Relaxed structures from a DFT study of Cl on O's site in amorphous In-Ga-Zn oxide (In:Ga:Zn = 1:1:2)

They can include metastable forms and reference structures, such as a clean host or a free molecule. Learned potentials proposed many of the starting structures, and made any amorphous part.

A periodic cell (ClGa18In18O89Zn36, charge +1), relaxed in r2SCAN:
162
Lattice="12.9094 0 0 0 12.9094 0 0 0 12.9094" pbc="T T T"
Ga 9.507 0.25 0.034
O 7.457 8.825 0.015
O 6.078 6.045 0.129
Ga 9.266 8.427 0.234
O 6.414 1.239 0.335
O 2.78 10.394 0.295
O 4.3 3.576 0.357
Zn 3.907 11.887 0.437
O 0.257 4.738 0.508
O 2.611 7.197 0.505
Ga 3.574 8.786 0.577
In 11.008 5.556 0.653
O 5.82 11.506 0.667
O 0.79 0.2 0.763
O 9.253 6.713 0.826
Ga 12.047 8.918 0.959
O 3.707 0.77 1.228
Zn 7.525 6.169 1.324
Zn 6.389 9.74 1.324
Zn 12.336 11.859 1.261
In 0.896 6.665 1.544
O 10.299 9.352 1.461
O 10.826 3.785 1.824
O 9.044 12.798 1.776
Ga 2.014 0.768 1.949
Cl 7.663 3.753 1.914
O 4.771 8.88 1.948
Zn 7.046 12.244 1.932
Zn 5.423 1.456 2.127
O 0.5 8.687 2.135
In 3.316 3.959 2.17
O 1.621 2.53 2.536
In 12.856 3.882 2.477
O 11.985 6.216 2.559
O 7.489 10.477 2.843
O 1.752 5.234 2.881
O 11.784 11.122 3.035
O 4.48 5.501 3.139
O 6.962 6.584 3.128
In 9.591 10.461 3.099
O 6.901 0.726 3.254
O 4.525 2.673 3.271
Ga 8.748 0.861 3.412
In 4.978 7.509 3.436
Zn 9.946 4.034 3.512
O 2.116 12.848 3.569
Zn 6.225 4.857 3.723
Zn 0.115 9.534 3.788
O 12.236 1.232 3.978
O 9.348 2.338 4.311
Zn 8.358 7.189 4.255
Ga 11.625 12.462 4.33
Zn 1.405 1.472 4.391
O 9.499 8.794 4.39
O 9.676 12.334 4.351
O 12.113 4.219 4.468
Zn 2.876 5.602 4.468
O 9.531 5.64 4.567
In 11.628 6.365 4.601
Zn 6.476 10.346 4.552
Zn 3.031 11.551 4.652
O 1.615 10.174 4.787
O 5.01 11.627 4.751
O 5.924 8.551 4.948
O 3.402 7.331 5.048
Ga 4.64 2.953 5.111
O 6.31 3.749 5.201
O 12.783 8.068 5.241
O 3.141 3.991 5.407
In 11.883 2.546 5.555
Zn 7.848 2.683 5.641
Zn 1.829 8.357 5.618
Ga 5.644 0.125 5.752
O 7.348 0.797 6.032
O 12.164 11.973 5.983
O 1.061 2.053 6.14
O 7.846 10.527 6.116
Zn 8.709 12.347 6.107
O 4.491 1.49 6.173
Ga 8.988 9.027 6.159
Zn 0.822 10.919 6.44
O 8.228 7.332 6.459
In 4.805 8.051 6.617
Ga 9.328 5.769 6.693
O 11.128 6.211 6.662
O 2.558 11.957 6.664
O 8.917 3.913 6.796
Zn 2.05 3.634 6.862
O 3.035 9.24 7.027
O 10.395 9.245 7.292
Zn 1.824 0.692 7.4
O 11.19 2.114 7.402
Zn 11.518 0.134 7.46
In 12.008 7.923 7.52
O 5.375 12.2 7.506
Ga 3.885 10.945 7.552
O 9.688 12.591 7.729
O 5.703 6.544 7.79
O 1.039 7.177 7.824
O 5.393 9.63 7.928
Zn 6.854 10.88 7.853
Ga 9.831 3.142 8.146
O 0.289 10.046 8.146
Zn 5.07 1.056 8.348
O 3.152 4.895 8.299
O 0.199 0.442 8.516
Zn 7.434 7.065 8.547
Zn 10.197 10.663 8.469
O 1.136 3.524 8.566
O 8.979 5.945 8.669
Zn 1.244 5.53 8.802
In 1.902 8.851 8.816
O 3.08 0.942 8.949
O 5.176 2.87 9.027
Ga 4.452 5.954 8.953
Zn 12.679 2.307 9.083
O 8.306 10.823 9.095
O 11.02 4.056 9.231
O 3.617 7.624 9.399
O 3.291 10.807 9.386
Zn 0.016 11.588 9.38
In 3.162 3.124 9.544
In 8.722 0.019 9.588
O 8.984 2.246 9.571
O 11.582 7.186 9.558
O 6.712 0.667 9.839
Ga 10.447 5.788 9.777
Zn 6.873 2.631 9.876
O 11.042 11.598 9.897
In 4.907 9.293 9.989
O 6.86 8.105 10.128
Ga 2.888 12.485 10.211
O 4.374 5.374 10.765
O 1.181 5.719 10.78
O 6.058 10.757 10.819
O 1.397 8.63 10.879
In 7.922 9.88 10.92
O 1.197 12.08 10.916
Zn 12.772 7.333 11.043
O 12.38 2.311 11.089
In 10.433 3.076 11.124
In 2.851 6.915 11.335
O 2.305 2.713 11.368
O 4.053 0.081 11.559
O 6.816 3.656 11.551
O 10.354 5.106 11.56
O 9.796 9.289 11.592
Zn 10.981 10.854 11.651
O 8.471 12.253 11.67
In 6.214 12.62 11.69
Zn 0.881 3.956 11.775
Zn 0.061 0.641 11.92
Zn 6.285 7.517 11.902
O 4.463 8.359 11.881
Zn 1.34 10.322 11.934
Ga 5.335 4.635 12.172
Zn 3.629 1.86 12.47
O 9.229 2.052 12.506
O 11.22 12.646 12.66
Ga 7.517 2.597 12.846
O 12.506 10.344 12.814
O 12.136 7.348 12.885

A periodic cell (ClGa18In18O89Zn36, charge +1), relaxed in HSE06:
162
Lattice="12.9094 0 0 0 12.9094 0 0 0 12.9094" pbc="T T T"
Ga 9.499 0.272 0.02
O 7.455 8.821 0.021
O 6.105 6.041 0.124
Ga 9.26 8.431 0.237
O 6.4 1.246 0.311
O 2.781 10.398 0.31
O 4.287 3.6 0.354
Zn 3.914 11.894 0.433
O 0.264 4.75 0.512
O 2.592 7.22 0.496
Ga 3.571 8.793 0.586
In 11.017 5.556 0.655
O 5.824 11.509 0.659
O 0.763 0.215 0.778
O 9.27 6.715 0.815
Ga 12.038 8.915 0.96
O 3.69 0.779 1.219
Zn 7.543 6.172 1.327
Zn 6.387 9.744 1.327
Zn 12.319 11.859 1.265
In 0.896 6.67 1.541
O 10.293 9.351 1.464
O 10.852 3.798 1.828
O 9.031 12.834 1.757
Ga 2.002 0.778 1.941
Cl 7.664 3.751 1.894
O 4.778 8.859 1.946
Zn 7.064 12.236 1.916
Zn 5.41 1.455 2.123
O 0.48 8.675 2.138
In 3.323 3.967 2.168
O 1.614 2.54 2.534
In 12.869 3.911 2.48
O 12.01 6.197 2.571
O 7.502 10.479 2.841
O 1.775 5.242 2.861
O 11.763 11.128 3.047
O 4.489 5.516 3.124
O 6.978 6.582 3.133
In 9.593 10.445 3.11
O 6.878 0.714 3.234
O 4.523 2.689 3.266
Ga 8.719 0.861 3.4
In 4.999 7.507 3.441
Zn 9.956 4.012 3.509
O 2.126 12.851 3.552
Zn 6.224 4.847 3.698
Zn 0.106 9.518 3.793
O 12.231 1.231 4.027
O 9.298 2.342 4.277
Zn 8.381 7.162 4.27
O 9.658 12.336 4.334
Ga 11.6 12.466 4.341
Zn 1.408 1.469 4.374
O 9.499 8.797 4.393
O 12.158 4.214 4.483
Zn 2.897 5.61 4.452
O 9.568 5.628 4.565
In 11.646 6.342 4.611
Zn 6.483 10.341 4.553
Zn 3.024 11.549 4.644
O 1.602 10.171 4.786
O 5.01 11.618 4.755
O 3.416 7.338 5.043
O 5.916 8.55 4.954
Ga 4.648 2.959 5.107
O 6.309 3.756 5.191
O 12.789 8.04 5.241
O 3.172 4.017 5.419
In 11.966 2.564 5.59
Zn 7.842 2.686 5.635
Zn 1.838 8.361 5.607
Ga 5.639 0.117 5.749
O 7.342 0.787 6.016
O 12.136 11.964 5.987
O 1.109 2.054 6.135
O 7.86 10.515 6.123
Zn 8.709 12.346 6.104
O 4.502 1.492 6.159
Ga 9.002 9.015 6.161
O 8.248 7.318 6.446
Zn 0.808 10.92 6.435
In 4.801 8.057 6.615
Ga 9.338 5.761 6.704
O 11.133 6.201 6.667
O 2.558 11.945 6.66
O 8.914 3.912 6.809
Zn 2.078 3.643 6.861
O 3.038 9.231 7.033
O 10.399 9.227 7.303
Zn 1.828 0.677 7.404
O 11.195 2.118 7.388
Zn 11.504 0.134 7.465
In 12 7.902 7.531
O 5.368 12.193 7.5
Ga 3.879 10.939 7.557
O 9.672 12.591 7.743
O 5.681 6.559 7.798
O 1.021 7.173 7.847
Zn 6.848 10.865 7.842
O 5.382 9.626 7.934
Ga 9.835 3.131 8.143
O 0.308 10.038 8.14
Zn 5.058 1.054 8.336
O 3.151 4.895 8.33
O 0.197 0.433 8.506
Zn 10.177 10.654 8.478
O 1.145 3.516 8.557
Zn 7.419 7.044 8.56
O 8.977 5.948 8.677
Zn 1.247 5.524 8.822
In 1.897 8.841 8.809
O 3.076 0.937 8.955
O 5.158 2.869 9.02
Ga 4.44 5.97 8.969
Zn 12.7 2.29 9.096
O 8.291 10.826 9.104
O 11.003 4.053 9.232
O 3.609 7.64 9.409
O 3.3 10.811 9.388
Zn 0.033 11.576 9.377
In 3.157 3.111 9.536
In 8.688 0.023 9.577
O 8.988 2.234 9.562
O 11.572 7.175 9.568
O 6.697 0.67 9.837
Ga 10.438 5.78 9.787
Zn 6.854 2.634 9.871
O 11.071 11.56 9.888
In 4.903 9.301 9.99
O 6.85 8.107 10.131
Ga 2.894 12.48 10.216
O 4.393 5.426 10.783
O 1.197 5.733 10.791
O 6.063 10.75 10.827
O 1.394 8.639 10.87
In 7.91 9.862 10.91
O 1.206 12.079 10.917
Zn 12.774 7.336 11.045
O 12.365 2.299 11.083
In 10.433 3.073 11.113
In 2.849 6.941 11.338
O 2.323 2.734 11.36
O 6.796 3.652 11.547
O 4.061 0.079 11.555
O 10.366 5.09 11.564
O 9.772 9.301 11.6
Zn 10.973 10.853 11.65
O 8.468 12.289 11.651
In 6.216 12.616 11.683
Zn 0.908 3.977 11.788
Zn 0.039 0.629 11.927
Zn 6.265 7.531 11.914
O 4.453 8.379 11.883
Zn 1.338 10.323 11.948
Ga 5.336 4.649 12.176
Zn 3.642 1.868 12.464
O 9.225 2.071 12.494
O 11.201 12.641 12.66
Ga 7.51 2.596 12.832
O 12.498 10.341 12.823
O 12.133 7.347 12.891

A periodic cell (ClGa18In18O89Zn36, charge -1), relaxed in r2SCAN:
162
Lattice="12.9094 0 0 0 12.9094 0 0 0 12.9094" pbc="T T T"
Ga 7.552 3.071 0.003
O 5.984 6.06 0.132
O 7.431 8.847 0.057
Ga 9.423 0.413 0.209
O 6.522 1.471 0.329
O 4.191 3.648 0.31
Ga 9.207 8.372 0.314
O 2.767 10.46 0.316
Zn 3.913 11.952 0.338
O 0.32 4.766 0.517
O 2.607 7.266 0.497
Ga 3.565 8.85 0.596
In 11.047 5.553 0.718
O 5.819 11.605 0.686
O 0.795 0.202 0.763
Ga 12.031 8.945 0.948
Zn 7.611 5.51 1.028
O 3.701 0.832 1.13
O 9.239 6.701 1.112
Zn 6.349 9.803 1.317
Zn 12.316 11.907 1.309
O 10.281 9.315 1.502
In 0.93 6.686 1.551
O 10.941 3.727 1.843
Ga 2.046 0.792 1.917
O 8.919 0.073 1.966
Zn 5.452 1.502 1.992
O 4.771 8.889 1.967
Zn 7.079 12.246 1.958
O 0.485 8.698 2.122
In 3.375 3.978 2.19
O 1.657 2.533 2.547
In 0.04 3.935 2.535
O 12.064 6.161 2.596
Cl 7.66 3.15 2.717
O 7.499 10.453 2.837
O 1.856 5.284 2.876
O 7.088 6.405 2.88
O 11.768 11.071 3.044
In 9.586 10.428 3.141
O 4.557 2.638 3.232
O 4.589 5.419 3.287
In 5.168 7.4 3.317
O 6.63 0.498 3.443
Zn 9.814 3.908 3.357
Zn 8.824 7.041 3.401
O 2.144 12.805 3.503
Ga 8.555 0.828 3.792
Zn 0.075 9.446 3.813
O 12.223 1.159 3.852
Zn 6.432 4.884 3.865
Zn 1.328 1.376 4.344
O 9.654 5.561 4.334
O 9.472 8.664 4.305
Ga 11.61 12.421 4.319
O 9.678 12.234 4.413
Zn 2.949 5.599 4.527
Zn 6.474 10.221 4.536
O 9.57 2.272 4.574
O 12.485 4.202 4.634
Zn 3 11.495 4.621
In 11.671 6.208 4.672
O 4.97 11.441 4.731
O 1.556 10.133 4.803
O 5.994 8.413 4.905
Ga 4.651 2.977 5.056
O 3.411 7.34 5.059
O 12.763 7.983 5.248
Ga 5.806 0.111 5.251
In 11.66 2.487 5.372
O 6.287 3.785 5.383
O 3.098 3.919 5.397
Zn 1.827 8.313 5.649
O 7.573 0.761 5.736
Zn 7.893 2.789 5.778
O 4.617 1.365 5.891
O 12.196 12.02 5.979
O 0.939 1.904 6.086
Ga 8.929 8.864 6.075
O 7.845 10.424 6.09
Zn 8.763 12.173 6.197
Zn 0.815 10.912 6.447
Zn 1.772 3.565 6.646
In 4.825 8.056 6.576
O 2.555 11.958 6.62
O 11.035 6.21 6.712
O 8.183 7.319 6.727
O 8.907 3.969 6.968
Ga 9.263 5.825 7.002
O 3.06 9.275 7.004
O 10.382 9.262 7.173
O 11.244 2.18 7.345
O 5.453 12.204 7.344
Zn 11.511 0.205 7.424
Zn 1.68 0.619 7.37
In 11.973 7.94 7.507
Ga 3.956 10.977 7.461
O 5.684 6.596 7.834
O 1.021 7.267 7.814
O 9.736 12.534 7.759
Zn 4.87 1.054 7.887
O 5.429 9.64 7.915
Zn 6.875 10.93 7.872
Ga 9.932 3.127 8.221
O 0.254 10.112 8.174
O 3.113 4.996 8.263
O 1.083 3.58 8.437
Zn 10.174 10.602 8.462
O 0.121 0.466 8.582
Zn 7.394 7.174 8.641
O 5.055 2.771 8.712
O 2.999 0.938 8.831
Zn 1.254 5.586 8.761
In 1.906 8.951 8.805
O 8.928 5.974 8.901
Ga 4.389 6.051 8.952
Zn 12.673 2.364 9.095
O 8.308 10.818 9.144
In 3.099 3.142 9.344
O 11.072 4.126 9.29
O 3.319 10.864 9.323
O 3.59 7.736 9.41
Zn 12.842 11.625 9.446
O 9.357 2.079 9.634
O 11.553 7.251 9.57
In 8.9 12.9 9.718
O 6.892 0.649 9.878
Zn 6.509 2.49 9.883
Ga 10.47 5.822 9.886
In 4.921 9.389 9.993
O 10.952 11.559 9.971
O 6.82 8.179 10.207
Ga 2.898 12.529 10.151
O 4.291 5.475 10.743
O 1.152 5.79 10.748
O 1.365 8.711 10.879
O 6.049 10.848 10.895
O 1.21 12.119 10.911
Zn 12.76 7.394 11.045
In 7.901 9.934 11.006
O 12.442 2.353 11.119
O 2.333 2.792 11.22
In 10.476 3.075 11.206
O 6.6 3.655 11.344
In 2.821 7.005 11.325
O 4.081 0.156 11.482
O 10.385 5.134 11.649
O 9.764 9.259 11.681
In 6.301 12.756 11.742
Zn 0.934 4.017 11.76
Zn 10.838 10.929 11.785
O 8.519 12.232 11.835
O 4.439 8.457 11.89
Zn 0.039 0.677 11.96
Zn 6.232 7.56 11.973
Zn 1.31 10.389 11.96
Ga 5.25 4.677 12.108
Zn 3.609 1.936 12.376
O 9.19 2.163 12.558
O 12.463 10.4 12.834
O 11.137 12.723 12.791
O 12.123 7.364 12.896

A periodic cell (ClGa18In18O89Zn36, charge -1), relaxed in HSE06:
162
Lattice="12.9094 0 0 0 12.9094 0 0 0 12.9094" pbc="T T T"
O 5.998 6.078 0.148
O 7.434 8.856 0.064
Ga 9.425 0.431 0.201
O 6.535 1.477 0.312
O 4.176 3.68 0.318
Ga 9.201 8.37 0.313
O 2.772 10.484 0.335
Zn 3.93 11.972 0.323
O 0.354 4.785 0.518
O 2.592 7.304 0.496
Ga 3.563 8.875 0.609
In 11.069 5.553 0.714
O 5.831 11.614 0.675
O 0.786 0.211 0.784
Zn 7.644 5.465 0.982
Ga 12.02 8.941 0.953
O 3.696 0.855 1.112
O 9.26 6.694 1.083
Zn 6.351 9.816 1.318
Zn 12.308 11.909 1.319
O 10.271 9.303 1.51
In 0.94 6.689 1.551
O 10.989 3.725 1.817
Ga 2.055 0.801 1.912
Zn 7.106 12.246 1.935
O 8.921 0.111 1.958
Zn 5.45 1.532 1.965
O 4.782 8.879 1.967
O 0.466 8.68 2.126
In 3.383 3.994 2.193
O 1.658 2.537 2.548
In 0.067 3.954 2.525
O 12.094 6.137 2.597
Cl 7.661 3.115 2.765
O 7.507 10.461 2.842
O 1.878 5.291 2.867
O 7.104 6.395 2.883
O 11.75 11.049 3.052
O 4.574 2.677 3.227
In 9.582 10.395 3.155
Zn 9.819 3.881 3.297
O 4.592 5.45 3.286
In 5.224 7.398 3.295
O 6.613 0.505 3.394
Zn 8.843 7.014 3.394
O 2.176 12.799 3.486
Ga 8.556 0.831 3.776
O 12.208 1.117 3.844
Zn 6.425 4.865 3.842
Zn 0.083 9.41 3.825
Zn 1.301 1.335 4.32
O 9.699 5.533 4.275
O 9.45 8.653 4.317
Ga 11.587 12.39 4.326
O 9.663 12.216 4.392
Zn 2.969 5.608 4.528
O 9.588 2.264 4.559
O 12.52 4.181 4.636
Zn 6.476 10.211 4.552
Zn 2.994 11.483 4.635
In 11.678 6.17 4.671
O 4.983 11.448 4.726
O 1.542 10.111 4.827
O 5.955 8.412 4.91
Ga 5.808 0.137 5.148
Ga 4.648 2.99 5.06
O 3.383 7.325 5.133
In 11.653 2.471 5.326
O 12.742 7.94 5.254
O 6.281 3.792 5.387
O 3.106 3.932 5.418
O 7.573 0.752 5.673
Zn 1.806 8.294 5.7
O 4.632 1.356 5.847
Zn 7.897 2.802 5.76
O 12.175 12.012 5.984
O 0.926 1.869 6.061
Ga 8.931 8.845 6.092
O 7.85 10.404 6.107
Zn 8.75 12.166 6.181
Zn 0.802 10.911 6.459
Zn 1.702 3.549 6.574
In 4.801 8.056 6.588
O 2.547 11.954 6.624
O 11.015 6.18 6.707
O 8.193 7.301 6.75
O 8.887 3.955 7.005
O 3.052 9.288 7.035
Ga 9.255 5.807 7.059
O 10.385 9.231 7.191
O 11.236 2.181 7.285
Zn 11.487 0.216 7.42
Zn 1.65 0.604 7.373
O 5.422 12.178 7.395
In 11.951 7.893 7.508
Ga 3.94 10.975 7.49
Zn 4.83 1.034 7.836
O 1.006 7.291 7.821
O 9.717 12.514 7.751
O 5.663 6.615 7.855
O 5.419 9.62 7.932
Zn 6.856 10.915 7.885
Ga 9.954 3.099 8.212
O 0.265 10.139 8.197
O 3.124 5.015 8.323
O 1.087 3.589 8.394
Zn 10.16 10.593 8.463
O 0.091 0.482 8.585
O 5.022 2.745 8.665
Zn 7.377 7.168 8.661
O 2.969 0.935 8.827
Zn 1.275 5.602 8.767
In 1.891 8.968 8.82
O 8.922 5.971 8.939
Ga 4.384 6.088 8.994
Zn 12.692 2.378 9.102
O 8.303 10.815 9.156
In 3.082 3.133 9.295
O 11.073 4.115 9.28
O 3.317 10.871 9.348
O 3.572 7.769 9.43
Zn 12.837 11.645 9.458
O 9.47 2.018 9.625
O 11.551 7.225 9.571
In 8.914 12.884 9.723
O 6.938 0.678 9.909
Zn 6.435 2.487 9.872
Ga 10.475 5.798 9.9
In 4.92 9.405 10.003
O 10.945 11.557 9.972
O 6.812 8.188 10.222
Ga 2.9 12.539 10.157
O 1.169 5.82 10.75
O 4.323 5.569 10.79
O 1.352 8.732 10.886
O 6.061 10.857 10.894
O 1.214 12.134 10.92
Zn 12.76 7.402 11.045
In 7.894 9.926 11.006
O 12.468 2.366 11.129
O 2.376 2.838 11.191
In 10.503 3.055 11.203
O 6.544 3.639 11.334
In 2.817 7.045 11.336
O 4.096 0.171 11.469
O 10.428 5.102 11.651
O 9.748 9.266 11.689
In 6.323 12.762 11.738
Zn 0.972 4.047 11.756
Zn 10.825 10.937 11.79
O 8.534 12.231 11.841
O 4.429 8.499 11.9
Zn 0.031 0.683 11.982
Zn 6.207 7.581 11.993
Zn 1.307 10.406 11.982
Ga 5.255 4.704 12.129
Zn 3.628 1.963 12.359
O 9.195 2.162 12.524
O 12.45 10.399 12.848
O 11.136 12.731 12.799
Ga 7.56 3.094 12.896
O 12.117 7.366 12.899

A periodic cell (Ga18In18O90Zn36), relaxed in r2SCAN:
162
Lattice="12.9094 0 0 0 12.9094 0 0 0 12.9094" pbc="T T T"
O 7.468 8.9 0.058
Ga 9.438 0.364 0.222
O 6.064 6.103 0.201
Ga 9.255 8.415 0.236
Ga 7.535 2.826 0.287
O 4.215 3.64 0.324
O 2.761 10.453 0.325
Zn 3.882 11.955 0.381
O 6.487 1.324 0.479
O 0.352 4.804 0.483
O 2.63 7.277 0.498
In 11.093 5.599 0.556
Ga 3.59 8.862 0.625
O 9.276 6.661 0.672
O 5.78 11.542 0.682
O 0.801 0.178 0.784
Ga 12.047 8.955 0.939
O 3.649 0.832 1.182
Zn 7.624 5.966 1.283
Zn 12.321 11.892 1.331
Zn 6.374 9.768 1.374
In 0.939 6.726 1.543
O 10.292 9.306 1.485
O 10.85 3.802 1.689
O 7.63 3.953 1.78
O 8.863 0.053 1.944
Zn 7.006 12.26 1.946
Ga 1.992 0.808 1.975
O 4.779 8.883 2.008
Zn 5.336 1.458 2.088
In 3.248 3.998 2.141
O 0.489 8.723 2.128
O 1.573 2.566 2.516
In 12.85 3.974 2.457
O 12.014 6.205 2.484
Zn 9.359 4.083 2.876
O 1.768 5.308 2.893
O 7.487 10.496 2.882
O 4.496 5.47 3.094
O 7.023 6.507 3.061
O 11.742 11.075 3.054
O 4.563 2.771 3.203
In 9.576 10.376 3.154
Zn 6.276 4.577 3.259
O 6.578 0.578 3.433
In 5.106 7.418 3.425
O 2.03 12.856 3.577
Ga 8.466 0.769 3.736
O 12.049 1.22 3.842
Zn 0.096 9.463 3.83
O 9.165 2.457 4.128
O 9.568 5.459 4.28
Zn 8.368 7.017 4.294
Ga 11.567 12.436 4.317
Zn 1.1 1.422 4.374
O 9.497 8.701 4.409
O 9.645 12.268 4.407
O 12.405 4.217 4.528
Zn 2.928 5.629 4.471
In 11.564 6.234 4.523
Zn 6.478 10.284 4.591
Zn 2.979 11.563 4.653
O 1.583 10.125 4.834
O 4.973 11.521 4.785
In 11.123 2.72 4.98
O 6.326 3.856 5.043
O 6.023 8.469 4.96
Ga 4.655 3.065 5.054
O 3.46 7.342 5.078
O 12.747 7.961 5.21
Ga 5.809 0.163 5.383
O 3.128 4.014 5.437
O 7.605 0.792 5.72
Zn 7.805 2.859 5.663
Zn 1.849 8.309 5.694
O 12.209 12.005 5.943
O 4.73 1.52 6.011
O 1.019 1.881 6.148
O 7.883 10.482 6.149
Ga 9.002 8.966 6.174
Zn 8.82 12.247 6.239
O 8.258 7.255 6.438
Zn 0.845 10.953 6.456
Zn 1.752 3.547 6.61
O 11.055 6.146 6.603
In 4.859 8.091 6.628
O 2.599 11.99 6.652
O 10.898 2.093 6.88
O 8.829 3.946 6.935
Ga 9.287 5.764 6.905
O 3.114 9.311 7.019
Zn 11.601 0.344 7.288
O 10.415 9.203 7.321
Zn 1.769 0.673 7.412
In 12.017 7.85 7.402
O 5.512 12.287 7.374
Ga 4.004 11.026 7.478
O 1.118 7.335 7.725
O 9.844 12.539 7.778
O 5.782 6.637 7.869
O 5.467 9.701 7.932
Zn 6.917 10.979 7.909
Zn 5.01 1.143 8.031
Ga 9.919 3.021 8.101
O 0.314 10.239 8.211
O 3.237 5.03 8.32
O 1.163 3.658 8.447
Zn 10.296 10.662 8.489
O 0.1 0.642 8.578
Zn 1.376 5.662 8.717
Zn 7.461 7.092 8.731
O 9.033 6.002 8.796
In 1.933 9.023 8.802
O 3.083 0.985 8.871
O 5.184 2.824 8.957
Ga 4.5 6.083 9.012
O 11.147 3.975 9.118
O 8.377 10.841 9.141
Zn 12.775 2.49 9.208
O 3.366 10.905 9.342
In 3.16 3.187 9.371
O 3.636 7.753 9.41
Zn 12.864 11.778 9.423
O 11.709 7.111 9.456
O 9.338 2.087 9.607
Ga 10.604 5.7 9.735
In 8.934 12.893 9.72
O 6.925 0.695 9.964
In 4.944 9.396 9.999
O 10.993 11.663 10.008
Zn 6.635 2.552 10.139
O 6.865 8.173 10.221
Ga 2.943 12.56 10.176
O 1.245 5.814 10.719
O 4.447 5.531 10.812
O 6.093 10.857 10.832
O 1.407 8.738 10.858
O 1.241 12.173 10.912
Zn 12.82 7.407 10.986
In 7.938 9.95 10.986
O 12.446 2.375 11.191
O 2.346 2.804 11.228
In 10.454 3 11.192
In 2.875 7.037 11.332
O 4.106 0.168 11.533
O 10.501 5.049 11.486
O 9.815 9.31 11.622
O 6.779 3.66 11.695
Zn 0.98 4.058 11.749
Zn 10.893 10.953 11.778
O 8.524 12.226 11.846
In 6.3 12.7 11.768
O 4.476 8.483 11.912
Zn 1.325 10.414 11.944
Zn 0.062 0.688 11.993
Zn 6.262 7.591 12.001
Ga 5.32 4.713 12.223
Zn 3.592 1.933 12.403
O 9.172 2.143 12.621
O 12.179 7.409 12.826
O 12.489 10.416 12.836
O 11.156 12.739 12.812
